Relaxed structures: amorphous W51Y20Pd17Al12

A learned potential made each cell by melting and quenching, and DFT then relaxed it at 0 K.

A cell of the glass, with its volume free (12 Al, 17 Pd, 51 W and 20 Y atoms), relaxed in r2SCAN:
100
Lattice="12.3209 0 0 0 12.3209 0 0 0 12.3209" pbc="T T T"
Y 10.151 5.271 0.24
W 2.174 11.726 0.3
Pd 3.252 2.149 0.494
W 5.075 9.746 0.641
Y 6.415 1.827 0.881
W 10.979 2.176 0.955
Y 3.13 6.887 1.032
Pd 6.003 6.89 1.143
W 0.418 9.417 1.135
W 11.637 11.86 1.184
Al 7.463 4.759 1.461
W 7.067 11.279 1.533
Al 8.544 7.175 1.703
W 9.501 9.807 1.653
W 1.181 1.835 2.119
W 2.957 9.768 2.067
W 11.184 7.573 2.157
W 9.222 0.295 2.335
Pd 2.638 4.298 2.304
W 4.158 12.261 2.375
W 11.853 4.233 2.541
Al 5.079 4.952 2.479
W 6.949 8.931 2.622
W 9.121 2.923 2.699
W 1.222 11.615 2.862
W 0.996 6.409 2.951
W 4.308 2.336 3.103
W 9.392 5.408 3.474
W 11.068 10.465 3.644
W 6.62 0.841 3.751
W 11.49 1.288 3.75
W 6.867 3.486 3.861
W 7.048 6.407 3.961
Y 4.184 7.764 3.988
W 1.088 8.846 3.96
W 9.351 8.112 4.099
W 5.613 10.642 4.062
W 8.403 10.904 4.152
W 2.302 1.329 4.472
W 0.874 3.776 4.594
W 11.574 6.396 4.69
W 3.072 10.751 4.657
W 9.086 1.329 4.995
W 10.675 3.635 5.074
Y 4.168 4.262 5.31
W 0.521 11.404 5.393
W 4.619 0.468 5.471
W 6.773 8.655 5.525
Al 1.699 6.689 5.707
W 11.723 8.889 5.944
Al 8.205 3.899 6.227
W 9.129 9.541 6.242
Pd 6.473 2.121 6.342
Al 7.041 11.639 6.312
W 10.362 11.835 6.27
Pd 6.397 5.675 6.583
W 2.171 9.21 6.642
Al 4.326 7.168 6.754
W 4.698 9.912 6.844
Y 0.151 1.861 6.883
Pd 12.258 5.098 6.943
Y 9.428 6.526 6.854
W 2.582 12.036 7.007
Pd 3.329 2.324 7.19
Pd 10.13 3.544 7.905
W 0.292 11.055 7.985
Y 2.367 4.905 8.246
Y 8.49 1.294 8.34
Al 5.372 3.456 8.293
Y 6.722 7.908 8.52
Y 5.188 0.286 8.576
Pd 7.221 10.723 8.751
Al 3.415 8.125 8.905
Y 0.404 8.165 8.916
Y 9.921 9.995 8.997
Pd 4.868 5.87 9.057
Pd 11.155 0.559 9.18
W 2.565 10.62 9.193
Pd 0.387 3.023 9.43
Y 7.883 4.664 9.625
Y 11.404 5.432 9.592
Y 2.634 1.411 9.892
Pd 9.451 7.283 9.894
W 4.865 9.937 10.186
Pd 6.431 2.145 10.313
Al 10.462 2.683 10.531
Pd 2.388 6.442 10.654
W 0.169 10.875 10.773
Al 6.736 11.702 11.101
W 4.842 7.693 11.184
W 2.335 9.237 11.475
W 0.265 1.075 11.582
Y 4.853 4.384 11.573
Y 7.7 8.823 11.638
Y 9.49 12.186 11.575
Pd 4.55 0.047 11.753
W 10.849 9.057 11.818
Pd 8.541 3.062 12.077
Y 1.204 4.065 12.06
Al 0.335 7.077 12.07

A cell of the glass, with its volume free (12 Al, 17 Pd, 51 W and 20 Y atoms), relaxed in r2SCAN:
100
Lattice="12.3903 0 0 0 12.3903 0 0 0 12.3903" pbc="T T T"
W 11.439 2.478 0.155
Pd 10.021 7.256 0.491
W 9.065 1.107 0.659
Pd 7.138 6.256 0.723
Pd 0.048 5.71 0.816
W 2.348 11.482 0.832
W 11.501 11.875 0.763
Y 0.424 8.758 0.89
Y 9.133 4.283 1.213
W 7.047 12.018 1.404
Pd 2.629 4.455 1.477
W 4.538 1.257 1.679
Y 4.599 7.277 1.65
W 1.359 1.467 1.76
Y 7.812 8.625 1.981
W 4.966 10.673 2.094
Al 7.013 2.31 2.177
Pd 5.539 4.255 2.419
W 11.077 1.379 2.547
W 9.426 11.346 2.462
Al 1.787 6.679 2.613
W 2.774 9.649 2.845
Y 0.294 4.084 3.09
Y 10.867 6.977 3.139
W 3.372 2.755 3.446
W 2.965 12.251 3.391
Y 12.376 11.143 3.532
W 8.589 0.951 3.696
W 5.745 0.501 3.832
Al 6.552 6.03 3.898
W 3.637 5.552 4.096
Pd 0.763 8.442 4.057
Pd 5.628 8.405 4.089
Pd 9.931 9.369 4.135
Al 7.264 10.663 4.119
W 1.151 1.447 4.494
Y 9.229 4.063 4.533
W 4.657 10.762 4.982
Pd 10.955 1.906 5.05
Al 3.253 8.207 5.081
Y 5.924 3.29 5.204
W 1.539 6.103 5.472
W 3.724 1.122 5.604
W 2.637 3.779 5.734
Pd 11.133 5.885 5.721
W 2.208 10.942 5.758
Y 8.226 7.817 5.902
Al 0.001 3.767 6.104
Y 9.507 11.451 6.15
Pd 12.23 11.865 6.426
Pd 8.591 2.01 6.459
Pd 7.511 5.214 6.5
Y 11.853 8.567 6.48
Pd 6.67 9.981 6.679
Y 6.429 0.281 7.149
W 1.456 1.737 7.143
Y 4.751 6.136 7.055
Al 4.204 9.59 7.322
Al 11.183 1.702 7.387
Pd 2.243 7.817 7.488
W 4.043 2.677 7.736
W 3.358 12.234 7.901
Y 9.934 4.461 8.004
W 1.306 10.303 8.209
Y 1.578 4.89 8.524
Y 6.906 3.209 8.678
Al 9.704 8.009 8.834
W 10.988 10.401 8.814
W 9.263 0.902 8.851
W 6.586 8.626 8.931
W 0.274 0.163 9.046
W 7.659 6.3 9.075
W 8.381 10.52 9.367
W 2.263 1.99 9.581
Al 3.274 8.96 9.569
W 5.375 10.794 9.627
W 4.893 1.191 9.81
W 11.861 2.633 9.814
Y 0.453 7.846 9.886
Al 4.21 3.853 10.095
W 2.801 11.619 10.394
W 7.427 0.253 10.615
Y 5.082 6.859 10.728
W 10.5 12.352 10.83
W 9.202 2.652 10.858
Y 10.735 5.425 10.933
W 7.503 4.719 11.03
Pd 0.497 10.496 11.039
W 8.085 7.949 11.077
W 10.466 9.308 11.117
W 0.806 0.81 11.577
W 1.225 3.69 11.582
W 6.3 2.334 11.918
W 6.307 9.765 11.857
W 3.305 1.88 11.965
Al 2.301 6.301 12.041
W 4.932 12.025 12.049
W 3.514 9.453 12.094
W 8.779 10.719 12.207
Pd 4.818 4.598 12.27

A cell of the glass, with its volume free (12 Al, 17 Pd, 51 W and 20 Y atoms), relaxed in r2SCAN:
100
Lattice="12.3016 0 0 0 12.3016 0 0 0 12.3016" pbc="T T T"
Y 12.165 10.516 0.164
W 9.14 1.721 0.294
W 11.835 1.792 0.458
Pd 2.404 0.167 0.721
Y 5.158 7.747 0.72
Y 8.862 8.999 0.752
W 5.03 12.011 0.85
W 7.604 5.941 0.943
W 12.165 7.621 0.897
W 2.951 4.372 1.05
W 12.3 4.951 1.285
W 9.78 4.102 1.482
W 7.265 3.332 1.588
W 4.711 2.273 1.751
W 1.756 2.356 1.948
W 7.038 0.704 2.147
Y 9.933 11.803 2.208
W 5.421 5.171 2.468
Al 3.991 10.18 2.546
W 6.673 10.417 2.53
W 2.902 6.372 2.621
W 9.831 6.786 2.614
W 1.762 8.632 2.618
W 11.624 2.398 2.878
W 11.258 9.258 3.122
Y 0.951 11.742 3.152
W 9.029 2.207 3.269
W 7.156 7.392 3.28
W 0.132 6.927 3.555
W 1.115 4.55 3.663
Al 3.608 3.513 3.779
W 4.643 7.903 3.874
W 8.62 9.395 4.005
W 6.33 2.821 4.127
W 10.708 4.762 4.051
W 8.022 4.952 4.11
Y 4.37 0.456 4.181
W 7.999 0.085 4.52
Pd 1.668 1.965 4.693
Al 10.854 0.806 4.88
W 5.206 5.502 4.888
Pd 3.011 10.176 4.88
Al 2.512 6.68 5.221
W 10.538 10.573 5.183
W 9.844 7.423 5.281
Y 5.933 10.183 5.637
W 9.133 2.723 5.761
Al 12.027 3.235 5.83
Y 0.647 8.925 5.879
Pd 2.431 4.345 6.07
Al 12.269 5.86 6.061
W 7.227 6.869 6.074
Al 4.446 2.777 6.204
Y 1.234 12.22 6.419
Al 7.001 4.041 6.537
Pd 4.12 8.091 6.547
Pd 6.557 1.344 6.575
W 9.63 5.243 6.736
Pd 8.418 9.711 6.755
Y 9.02 0.134 7.367
Pd 11.495 1.514 7.467
Pd 3.912 0.608 7.609
Y 4.644 5.605 7.686
Pd 11.647 7.294 8.062
W 9.035 7.706 8.135
Pd 11.935 4.286 8.34
Y 2.102 2.81 8.419
W 9.066 3.282 8.441
Y 1.905 6.49 8.439
Y 3.011 10.066 8.426
W 7.485 5.556 8.624
Y 11.249 10.369 8.617
Y 6.148 8.454 8.72
Y 6.285 11.737 9.096
Y 5.647 2.88 9.181
W 9.977 5.685 9.544
Al 10.906 1.401 9.808
Pd 8.59 9.892 9.979
W 8.262 1.499 10.186
Pd 3.723 7.737 10.236
Pd 0.884 8.721 10.246
Y 1.295 0.294 10.309
Pd 4.055 0.005 10.523
W 5.785 6.027 10.512
W 3.387 4.938 10.645
Al 10.656 8.231 10.585
W 0.024 6.019 10.715
W 8.032 7.256 10.748
W 10.72 3.701 11.077
W 8.027 4.093 11.198
W 1.112 3.756 11.307
Pd 5.928 9.877 11.333
Pd 10.149 11.804 11.267
Al 3.485 2.233 11.578
W 6.349 1.586 11.82
Y 2.947 9.865 11.944
Al 7.663 11.589 12.066
W 5.416 4.15 12.197
W 10.036 6.201 12.206
W 2.039 6.694 12.168

A cell of the glass, with its volume free (12 Al, 17 Pd, 51 W and 20 Y atoms), relaxed in r2SCAN:
100
Lattice="12.3844 0 0 0 12.3844 0 0 0 12.3844" pbc="T T T"
Al 5.232 7.795 0.278
Pd 8.56 4.5 0.492
W 9.93 10.164 0.595
W 0.514 9.541 0.837
W 0.184 1.606 0.881
W 6.697 9.979 0.934
W 7.823 0.098 1.114
W 6.473 2.454 1.141
Al 9.597 2.202 1.16
Y 11.318 6.272 1.169
Al 7.311 6.403 1.438
W 1.884 11.848 1.401
Y 4.509 4.889 1.559
Pd 1.894 6.126 1.603
W 4.907 12.312 1.645
W 3.102 1.857 1.719
W 11.277 12.021 1.817
Al 1.182 3.759 2.499
Al 8.54 8.401 2.492
Pd 11.026 3.604 2.715
W 11.134 9.181 2.742
Y 3.576 9.432 2.651
W 8.882 11.016 2.995
Al 0.935 7.857 3.069
W 5.187 2.609 3.296
Y 7.898 4.135 3.479
W 6.398 10.437 3.48
W 6.986 0.832 3.573
W 0.808 10.552 3.596
W 9.724 1.048 3.681
Y 5.811 7.279 3.796
Y 0.541 1.233 4.057
Y 2.62 5.7 4.324
W 4.514 12.3 4.291
Y 10.566 6.255 4.421
Pd 2.932 2.792 4.576
W 10.908 11.173 4.701
Pd 0.476 4.055 5.002
Pd 5.129 4.71 5.017
Pd 9.409 8.978 4.96
Pd 2.641 8.32 5.105
Al 10.552 3.217 5.284
W 2.576 11.087 5.53
W 4.881 9.672 5.598
Pd 8.21 2.308 5.677
W 5.408 1.759 5.897
Y 0.09 8.504 6.016
Y 7.612 11.376 6.066
W 10.417 0.747 6.384
Pd 9.168 5.038 6.531
Y 7.557 7.723 6.47
W 0.369 11.599 6.539
W 2.646 1.227 6.735
Al 11.904 5.13 7.013
Al 4.285 7.158 6.955
Y 2.719 4.346 7.157
W 4.596 11.921 7.188
W 0.225 2.045 7.304
Al 10.291 10.334 7.258
Y 6.498 4.469 7.553
W 7.069 1.524 7.87
W 2.794 9.536 7.865
W 5.517 9.388 8.016
Y 10.263 7.388 8.329
Y 10.026 3.017 8.562
Pd 8.209 9.5 8.728
W 11.538 0.074 8.808
W 0.25 9.874 8.794
W 1.875 12.178 8.788
W 9.009 12.28 8.827
W 4.688 1.544 9.07
Pd 6.595 7.106 9.072
W 6.552 11.719 9.12
Pd 0.206 4.221 9.229
W 2.324 2.465 9.421
Y 1.308 6.905 9.383
W 4.234 4.01 9.704
Pd 8.669 5.217 9.653
W 4.107 11.076 9.807
W 4.004 8.185 10.026
W 10.414 10.268 10.094
W 0.099 1.682 10.504
Al 10.977 5.614 10.652
W 6.129 9.497 10.666
W 1.93 9.864 10.747
Y 7.765 2.179 10.843
Pd 11.713 8.081 11.104
Y 6.413 5.243 11.191
W 8.187 11.163 11.194
Pd 3.631 5.881 11.413
Y 8.679 7.815 11.44
W 10.287 0.463 11.456
W 2.549 0.59 11.461
W 0.085 11.509 11.473
W 5.678 0.019 11.605
Pd 10.858 3.423 11.725
W 4.438 2.459 11.808
Y 1.542 3.991 11.952
W 3.972 10.289 12.314
Al 2.464 7.86 12.367

A cell of the glass, with its volume free (12 Al, 17 Pd, 51 W and 20 Y atoms), relaxed in r2SCAN:
100
Lattice="12.3801 0 0 0 12.3801 0 0 0 12.3801" pbc="T T T"
W 7.949 8.898 0.141
Pd 4.943 9.749 0.15
Y 11.813 1.101 0.386
Y 10.892 4.829 0.493
Pd 3.778 7.341 0.54
W 9.577 11.431 0.807
W 8.833 1.772 0.974
W 7.702 4.311 1.119
W 6.243 6.413 1.086
Al 2.302 0.135 1.273
Y 4.756 3.205 1.316
Y 11.04 8.425 1.351
Pd 12.361 10.997 1.358
Y 1.671 5.636 1.586
Al 4.896 11.852 1.669
Y 2.303 9.334 1.977
Pd 2.076 2.443 2.137
W 8.441 7.173 2.314
Al 7.503 0.021 2.574
Y 5.82 9.053 2.793
W 12.237 3.409 2.856
Al 9.547 3.615 2.945
W 8.803 10.01 2.891
Al 4.245 6.359 2.951
Pd 7.052 2.478 3.092
W 11.419 5.787 3.234
W 6.658 5.434 3.588
Pd 1.271 11.923 3.574
Y 10.345 0.676 3.827
Pd 3.926 3.861 3.778
Al 11.652 10.322 3.796
Al 3.686 10.884 4.018
W 0.511 7.86 4.136
W 10.151 8.095 4.251
Y 4.974 1.077 4.583
W 9.049 5.683 4.671
W 3.167 8.232 4.655
Y 1.887 5.163 4.953
W 7.351 11.333 5.022
Y 1.341 1.751 5.073
W 11.122 3.745 5.135
W 7.491 8.331 5.157
W 5.231 6.88 5.483
W 1.59 10.008 5.474
Y 8.151 2.67 5.615
Al 5.387 4.031 5.733
W 9.536 10.367 5.685
W 11.546 6.321 5.917
W 5.329 9.896 5.958
W 11.68 9.031 6.364
W 11.786 11.662 6.406
Pd 3.239 11.801 6.471
Pd 3.146 3.315 6.644
W 7.226 5.698 6.57
Al 1.369 7.503 6.743
W 10.997 1.82 6.888
W 9.204 7.683 6.983
Pd 6.19 0.248 7.068
W 9.829 4.87 7.293
W 3.729 8.331 7.361
W 9.085 0.097 7.476
W 7.627 10.198 7.719
Al 0.992 0.873 7.891
Y 0.48 4.106 8.113
W 6.245 7.947 8.081
Y 3.814 1.392 8.349
Y 4.465 5.4 8.364
W 10.434 9.995 8.419
W 4.885 10.657 8.41
Y 6.791 2.827 8.604
W 11.513 7.292 8.58
Y 1.393 10.234 8.737
W 9.708 2.805 8.803
Pd 2.002 6.902 9.017
W 11.104 0.116 9.144
W 7.7 5.672 9.188
Al 6.851 12.343 9.543
W 8.525 8.145 9.563
W 10.332 5.449 9.897
W 3.997 8.656 9.996
Pd 1.214 0.437 10.349
W 6.452 9.823 10.348
W 8.968 10.808 10.355
Pd 4.44 2.955 10.597
W 9.058 1.008 10.684
Pd 11.492 2.938 10.733
Pd 0.638 5.3 10.787
W 10.577 8.312 10.833
W 6.039 7.253 10.874
W 8.69 3.696 11.085
Al 3.405 5.707 11.13
Pd 11.699 10.737 11.134
Y 4.257 12.189 11.138
W 6.163 4.68 11.235
Y 1.115 8 11.351
Y 1.918 2.866 11.463
Pd 2.144 10.53 11.73
W 6.835 1.87 11.81
W 8.533 6.45 11.864
W 7.181 11.617 12.356

A cell of the glass, with its volume free (12 Al, 17 Pd, 51 W and 20 Y atoms), relaxed in r2SCAN:
100
Lattice="12.3588 0 0 0 12.3588 0 0 0 12.3588" pbc="T T T"
W 4.373 4.558 0.132
W 3.239 1.991 0.4
Al 8.844 6.143 0.353
W 4.704 11.852 0.424
W 8.677 3.354 0.872
W 0.257 10.098 0.853
Y 9.334 10.435 0.947
W 5.846 2.566 1.036
W 3.145 9.251 1.068
Al 5.882 9.381 1.192
W 1.829 4.642 1.345
W 1.062 7.557 1.324
W 9.829 1.188 1.377
W 2.284 12.046 1.508
W 4.37 6.821 1.694
W 10.792 7.61 1.732
Al 7.078 0.225 1.837
W 6.728 4.754 2.084
W 11.45 3.187 2.341
W 1.602 2.126 2.537
W 12.084 12.15 2.484
W 3.799 3.999 2.747
W 9.706 5.106 2.672
Y 7.771 7.573 2.811
W 4.356 1.253 2.906
W 12.162 5.923 3.138
W 11.346 9.619 3.102
Pd 7.197 10.306 3.069
W 4.528 11.094 3.095
W 1.771 9.953 3.155
W 2.494 6.527 3.453
W 9.517 12.041 3.507
W 8.699 2.348 3.697
W 4.696 8.576 3.659
W 5.427 6.023 4.137
W 2.15 0.01 4.204
W 11.216 1.526 4.197
W 1.077 4.036 4.191
W 5.68 3.115 4.37
W 7.028 0.275 4.509
Al 7.776 4.632 4.582
Al 10.755 7.427 4.791
Pd 0.862 8.244 4.863
W 2.883 2.318 5.039
W 3.408 4.81 5.361
Pd 8.512 6.678 5.388
Y 8.824 9.838 5.443
W 5.71 10.281 5.52
W 3.005 10.232 5.607
W 4.663 0.376 5.686
Y 10.586 4.204 5.797
Y 12.243 10.923 5.845
W 3.791 7.471 6.031
Pd 0.492 1.502 6.122
Pd 0.451 5.949 6.137
W 6.359 7.938 6.125
W 7.341 2.485 6.193
Y 9.695 0.833 6.789
W 6.903 12.298 7.049
Al 1.233 3.604 7.055
Pd 11.396 8.499 7.094
W 2.591 12.269 7.102
Y 6.015 5.252 7.191
Al 1.564 8.431 7.254
W 2.691 5.687 7.637
Y 4.3 2.631 7.769
W 4.344 9.349 7.837
Pd 8.695 3.99 8.031
Y 9.117 7.144 7.96
W 6.94 9.715 8.027
Pd 9.577 10.461 8.007
Y 0.328 0.93 8.784
Pd 11.796 3.94 8.816
Al 7.169 1.955 8.952
W 2.277 10.351 8.988
Pd 6.242 7.334 9.085
Y 0.073 6.694 9.202
W 3.149 7.417 9.214
Y 5.087 11.938 9.405
Al 8.234 11.872 9.6
Pd 4.47 5.241 9.942
Y 11.614 10.2 9.857
Pd 2.819 1.082 10.057
Y 9.854 2.609 10.31
Y 2.081 3.791 10.26
Pd 9.831 5.701 10.269
Y 7.157 4.624 10.628
Al 5.058 2.412 10.789
Y 8.25 8.528 10.824
Y 4.735 8.952 10.943
Al 1.53 8.677 11.15
Pd 10.174 12.32 11.164
Pd 11.133 8.038 11.519
W 2.418 11.199 11.52
Pd 7.001 11.026 11.644
W 7.572 1.415 11.824
Al 2.672 6.485 11.792
Y 0.224 1.305 12.153
Y 11.617 5.108 12.334
Pd 6.43 6.777 12.354
